Relaxed surfaces of Sr3PbF8 (I4/mmm)

Miller indices refer to the conventional cell with roughly a = 5.9 Å, c = 11.8 Å. A slab's termination, or an adsorbate's site, needn't be the most stable one. Unless it was free, the lattice is the bulk crystal's, which may come from another functional.

A (112) slab (32 F, 4 Pb and 12 Sr atoms), relaxed in r2SCAN+rVV10:
48
Lattice="7.0991 0 0 0 8.1981 0 0 0 27.135" pbc="T T F"
F 4.821 0 7.779
F 1.142 2.123 7.778
F 4.733 4.099 7.794
F 1.142 6.075 7.778
Pb 2.363 0 8.53
Sr 5.915 2.053 8.566
Sr 2.368 4.099 8.565
Sr 5.915 6.145 8.566
F 0.023 0 9.42
F 3.545 2.044 9.411
F 7.091 4.099 9.438
F 3.545 6.154 9.411
F 2.365 0 10.966
F 5.903 2.03 11.045
F 2.4 4.099 11.04
F 5.903 6.168 11.045
Sr 7.096 0 11.889
Sr 3.548 2.049 11.888
Pb 0 4.099 11.891
Sr 3.548 6.149 11.888
F 4.716 0 12.666
F 1.208 1.999 12.736
F 4.707 4.099 12.738
F 1.208 6.199 12.736
F 0.026 0 14.397
F 3.524 2.1 14.399
F 3.524 6.098 14.399
F 0.016 4.099 14.469
Pb 4.732 0 15.244
Sr 1.185 2.05 15.247
Sr 4.736 4.099 15.246
Sr 1.185 6.148 15.247
F 2.332 0 16.095
F 5.928 2.069 16.09
F 5.928 6.129 16.09
F 2.367 4.099 16.169
F 4.741 0 17.697
F 1.187 2.055 17.724
F 4.71 4.099 17.715
F 1.187 6.143 17.724
Sr 2.364 0 18.57
Sr 5.916 2.046 18.569
Pb 2.37 4.099 18.605
Sr 5.916 6.152 18.569
F 0 0 19.341
F 3.59 1.976 19.357
F 7.011 4.099 19.356
F 3.59 6.222 19.357

A (111) slab (48 F, 6 Pb and 18 Sr atoms), relaxed in r2SCAN+rVV10 with the first 28 atoms held:
72
Lattice="8.1981 0 0 -4.099 12.2956 0 0 0 27.017" pbc="T T F"
F 0 2.057 11.611
F 4.099 2.073 11.565
F -2.025 8.213 11.588
F 2.025 8.213 11.588
Sr 2.05 3.416 12.066
Sr 6.149 3.416 12.066
F 0 4.774 12.52
F -2.074 10.914 12.543
F 2.074 10.914 12.543
F 4.099 4.758 12.567
Sr 0 0 13.032
Pb 4.099 0 13.032
F 2.025 1.382 13.52
F 6.173 1.382 13.52
F 0 7.538 13.497
F 4.099 7.521 13.544
Sr -2.05 8.88 13.998
Sr 2.05 8.88 13.998
F 2.074 4.083 14.475
F 6.124 4.083 14.475
F 0 10.222 14.499
F 4.099 10.239 14.452
Pb 0 5.465 14.964
Sr 4.099 5.465 14.964
F 0 0.707 15.429
F 4.099 0.69 15.476
F -2.074 6.846 15.452
F 2.074 6.846 15.452
F 0 3.395 7.708
F 4.099 3.322 7.769
Sr 2.041 4.661 8.33
Sr 6.157 4.661 8.33
F 4.099 5.969 8.624
F 0 5.977 8.669
F -2.004 12.264 8.74
F 2.004 12.264 8.74
Pb 0 1.296 9.19
Sr 4.099 1.321 9.203
F 2.049 2.69 9.699
F 6.149 2.69 9.699
F 0 8.984 9.712
F 4.099 9.004 9.707
Sr -2.034 10.255 10.169
Sr 2.034 10.255 10.169
F 2.018 5.429 10.601
F 6.18 5.429 10.601
F 0 11.623 10.643
F 4.099 11.647 10.655
Sr 0 6.867 11.019
Pb 4.099 6.894 11.003
Sr 2.051 2.019 16.002
Sr 6.147 2.019 16.002
F 0 3.401 16.413
F -2.043 9.544 16.355
F 2.043 9.544 16.355
F 4.099 3.466 16.506
Sr 0 10.916 16.865
Pb 4.099 10.938 16.867
F 0 6.223 17.331
F -2.02 12.216 17.288
F 2.02 12.216 17.288
F 4.099 6.087 17.388
Sr -2.041 7.57 17.832
Sr 2.041 7.57 17.832
F 2.034 2.964 18.295
F 6.164 2.964 18.295
F 4.099 8.796 18.292
F 0 8.894 18.291
Sr 0 4.251 18.686
Pb 4.099 4.199 18.762
F 1.977 5.607 19.259
F 6.221 5.607 19.259

A (001) slab (16 F, 2 Pb and 6 Sr atoms), relaxed in r2SCAN+rVV10 with the first 10 atoms held:
24
Lattice="5.7969 0 0 0 5.7969 0 0 0 26.9922" pbc="T T F"
F 1.467 1.467 12.031
F 4.33 1.467 12.031
F 1.467 4.33 12.031
F 4.33 4.33 12.031
Pb 0 0 13.496
Sr 2.898 2.898 13.496
F 1.467 1.467 14.962
F 4.33 1.467 14.962
F 1.467 4.33 14.962
F 4.33 4.33 14.962
Sr 0 0 8.126
F 1.41 1.41 9.166
F 4.387 1.41 9.166
F 1.41 4.387 9.166
F 4.387 4.387 9.166
Sr 2.898 0 10.597
Sr 0 2.898 10.597
Sr 2.898 0 16.396
Sr 0 2.898 16.396
F 1.562 1.562 17.809
F 4.235 1.562 17.809
F 1.562 4.235 17.809
F 4.235 4.235 17.809
Pb 2.898 2.898 19.002

A (112) slab (48 F, 6 Pb and 18 Sr atoms), relaxed in r2SCAN+rVV10 with the first 24 atoms held:
72
Lattice="7.0991 0 0 0 8.1981 0 0 0 33.8284" pbc="T T F"
F 0.027 0 14.393
F 3.536 2.074 14.395
F 7.098 4.099 14.434
F 3.536 6.124 14.395
Pb 4.732 0 15.241
Sr 1.183 2.05 15.241
Sr 4.732 4.099 15.241
Sr 1.183 6.149 15.241
F 2.367 4.099 16.048
F 2.338 0 16.088
F 5.929 2.074 16.087
F 5.929 6.124 16.087
F 1.169 2.025 17.741
F 4.76 4.099 17.74
F 1.169 6.173 17.741
F 4.731 0 17.781
Sr 2.366 0 18.588
Sr 5.915 2.05 18.588
Pb 2.366 4.099 18.588
Sr 5.915 6.149 18.588
F 0 0 19.394
F 3.562 2.025 19.434
F 7.07 4.099 19.435
F 3.562 6.173 19.434
F 4.818 0 7.781
F 1.142 2.119 7.779
F 4.729 4.099 7.795
F 1.142 6.079 7.779
Pb 2.362 0 8.528
Sr 5.914 2.053 8.567
Sr 2.367 4.099 8.566
Sr 5.914 6.145 8.567
F 0.021 0 9.421
F 3.545 2.044 9.412
F 7.088 4.099 9.425
F 3.545 6.154 9.412
F 2.369 0 10.969
F 5.9 2.025 11.045
F 2.4 4.099 11.038
F 5.9 6.173 11.045
Sr 7.098 0 11.888
Sr 3.547 2.049 11.887
Pb 7.097 4.099 11.887
Sr 3.547 6.149 11.887
F 4.72 0 12.689
F 1.209 2.001 12.733
F 4.7 4.099 12.735
F 1.209 6.197 12.733
F 2.398 0 21.093
F 5.889 2.098 21.095
F 2.378 4.099 21.14
F 5.889 6.1 21.095
Pb 0.001 0 21.942
Sr 3.55 2.05 21.941
Sr -0.001 4.099 21.941
Sr 3.55 6.148 21.941
F 4.698 0 22.79
F 1.198 2.074 22.784
F 1.198 6.124 22.784
F 4.729 4.099 22.86
F 0.01 0 24.404
F 3.553 2.055 24.417
F 7.077 4.099 24.407
F 3.553 6.143 24.417
Sr 4.731 0 25.262
Sr 1.184 2.046 25.261
Pb 4.735 4.099 25.3
Sr 1.184 6.152 25.261
F 2.368 0 26.034
F 5.955 1.98 26.049
F 2.28 4.099 26.047
F 5.955 6.218 26.049

A (102) slab (40 F, 5 Pb and 15 Sr atoms), relaxed in r2SCAN+rVV10:
60
Lattice="5.7969 0 0 0 16.395 0 0 0 23.6455" pbc="T T F"
F 1.362 1.988 7.794
F 4.435 1.988 7.794
Pb 0 4.091 7.767
F 1.367 6.203 7.793
F 4.43 6.203 7.793
F 1.367 10.266 7.751
F 4.43 10.266 7.751
F 1.372 14.327 7.774
F 4.425 14.327 7.774
Sr 0 8.207 7.879
Sr 0 12.314 7.894
Sr 0 16.363 7.882
Sr 2.898 2.033 9.691
F 1.402 4.092 9.669
F 4.395 4.092 9.669
Sr 2.898 6.159 9.701
Pb 2.898 10.258 9.706
Sr 2.898 14.33 9.74
F 1.44 8.201 9.804
F 4.357 8.201 9.804
F 1.421 12.327 9.827
F 4.376 12.327 9.827
F 1.476 16.367 9.786
F 4.321 16.367 9.786
F 1.431 6.127 11.749
F 4.366 6.127 11.749
Pb 0 -0.001 11.823
F 1.472 2.091 11.781
F 4.325 2.091 11.781
Sr 0 4.103 11.772
Sr 0 8.196 11.823
F 1.431 10.266 11.897
F 4.366 10.266 11.897
Sr 0 12.29 11.874
F 1.472 14.302 11.865
F 4.325 14.302 11.865
F 1.421 4.066 13.819
F 4.376 4.066 13.819
F 1.44 8.192 13.842
F 4.357 8.192 13.842
F 1.476 0.026 13.86
F 4.321 0.026 13.86
Sr 2.898 2.063 13.905
Pb 2.898 6.135 13.94
Sr 2.898 10.234 13.944
F 1.402 12.3 13.977
F 4.395 12.3 13.977
Sr 2.898 14.36 13.954
Sr 0 0.03 15.763
Sr 0 4.079 15.752
Sr 0 8.186 15.766
F 1.372 2.066 15.871
F 4.425 2.066 15.871
F 1.367 6.127 15.895
F 4.43 6.127 15.895
F 1.367 10.19 15.852
F 4.43 10.19 15.852
Pb 0 12.301 15.878
F 1.362 14.404 15.851
F 4.435 14.404 15.851

A (113) slab (64 F, 8 Pb and 24 Sr atoms), relaxed in r2SCAN+rVV10 with the first 38 atoms held:
96
Lattice="8.1981 0 0 4.099 16.8996 0 0 0 27.3599" pbc="T T F"
Sr 2.05 3.479 11.571
Sr 6.149 3.479 11.571
F 2.025 1.005 11.935
F 6.173 1.005 11.935
F 4.099 9.473 11.918
F 8.198 9.437 11.952
Pb 4.099 6.958 12.274
Sr 8.198 6.958 12.274
F 4.099 4.444 12.631
F 8.198 4.48 12.597
F 6.173 12.912 12.614
F 10.223 12.912 12.614
Sr 6.149 10.438 12.977
Sr 10.248 10.438 12.977
F 2.025 7.964 13.34
F 6.173 7.964 13.34
F 4.099 16.432 13.323
F 8.198 16.395 13.357
Pb 4.099 13.917 13.68
Sr 8.198 13.917 13.68
F 2.074 2.971 14.02
F 6.124 2.971 14.02
F 4.099 11.402 14.037
F 8.198 11.438 14.002
Sr 2.05 0.497 14.383
Sr 6.149 0.497 14.383
F 8.198 6.49 14.729
F 6.173 14.922 14.746
F 10.223 14.922 14.746
F 4.099 6.454 14.763
Sr 4.099 3.976 15.086
Pb 8.198 3.976 15.086
F 4.099 1.497 15.408
F 8.198 1.461 15.442
F 6.124 9.929 15.425
F 10.272 9.929 15.425
Sr 2.05 7.455 15.789
Sr 6.149 7.455 15.789
F 4.099 5.668 7.632
F 8.198 6.178 7.555
Sr 4.099 3.442 8.214
F 6.106 9.021 8.48
F 10.29 9.021 8.48
Sr 1.982 6.578 8.757
Sr 6.216 6.578 8.757
F 2.179 4.14 9.158
F 6.019 4.14 9.158
F 4.099 12.436 9.168
F 8.198 12.574 9.181
Sr 4.099 9.964 9.5
Pb 8.198 9.971 9.47
F 4.099 7.491 9.831
F 6.128 15.876 9.848
F 10.268 15.876 9.848
F 8.198 7.586 9.925
Sr 6.134 13.414 10.185
Sr 10.262 13.414 10.185
F 4.099 2.461 10.374
F 6.144 10.965 10.576
F 10.253 10.965 10.576
F 8.198 2.399 10.667
Sr 8.198 0.01 10.899
Pb 8.198 16.808 10.933
F 2.018 5.987 11.208
F 6.18 5.987 11.208
F 4.099 14.419 11.219
F 8.198 14.433 11.281
F 4.099 13.446 16.116
F 8.198 13.421 16.083
F 2.068 4.962 16.164
F 6.13 4.962 16.164
Pb 8.198 10.913 16.472
Sr 4.099 11.013 16.452
F 8.198 8.493 16.679
F 6.152 16.875 16.786
F 10.244 16.875 16.786
F 4.099 8.575 17.055
Sr 6.156 14.41 17.177
Sr 10.24 14.41 17.177
F 4.099 3.425 17.523
F 8.198 3.382 17.453
F 6.082 11.966 17.506
F 10.314 11.966 17.506
Sr 8.198 0.938 17.865
Pb 4.099 0.972 17.884
F 2.356 6.805 18.176
F 5.842 6.805 18.176
F 8.198 15.314 18.186
F 4.099 15.386 18.178
Sr 1.982 4.356 18.597
Sr 6.216 4.356 18.597
F 2.005 1.927 18.884
F 6.193 1.927 18.884
Pb 4.099 7.579 19.249
F 8.198 4.896 19.73
F 4.099 5.359 19.68

A (101) slab (16 F, 2 Pb and 6 Sr atoms), relaxed in r2SCAN+rVV10 with the first 10 atoms held:
24
Lattice="5.7969 0 0 -2.8984 6.4804 0 0 0 25.7695" pbc="T T F"
Sr 0 0 10.949
F -1.467 4.529 11.574
F 1.467 4.529 11.574
Sr 2.898 2.592 12.245
F 1.432 0.67 12.885
F 4.365 0.67 12.885
Pb 0 5.184 13.541
F 1.467 3.217 14.198
F 4.33 3.217 14.198
Sr 0 1.296 14.837
F -0.879 2.581 7.901
Pb 3.082 1.238 8.446
F 1.404 5.902 9.042
F -1.301 5.926 9.2
Sr -0.043 3.936 9.646
F 1.49 2.045 10.227
F 4.264 1.891 10.361
F -1.503 5.839 15.379
F 1.4 5.676 15.695
Sr 2.978 3.805 16.159
F 4.225 1.804 16.664
F 1.444 1.973 16.736
Sr 2.689 0.069 17.263
F -1.793 4.986 17.977
